Relaxed crystal structures

Ti4CN3 (Cmmm), relaxed in r2SCAN:
{"group": "Cmmm", "cell": {"a": 8.517, "b": 6.025, "c": 3.004}, "sites": [["Ti", "4g", 0.2471, 0, 0], ["Ti", "4j", 0, 0.2475, 0.5], ["C", "2a", 0, 0, 0], ["N", "2b", 0.5, 0, 0], ["N", "4f", 0.25, 0.25, 0.5]]}
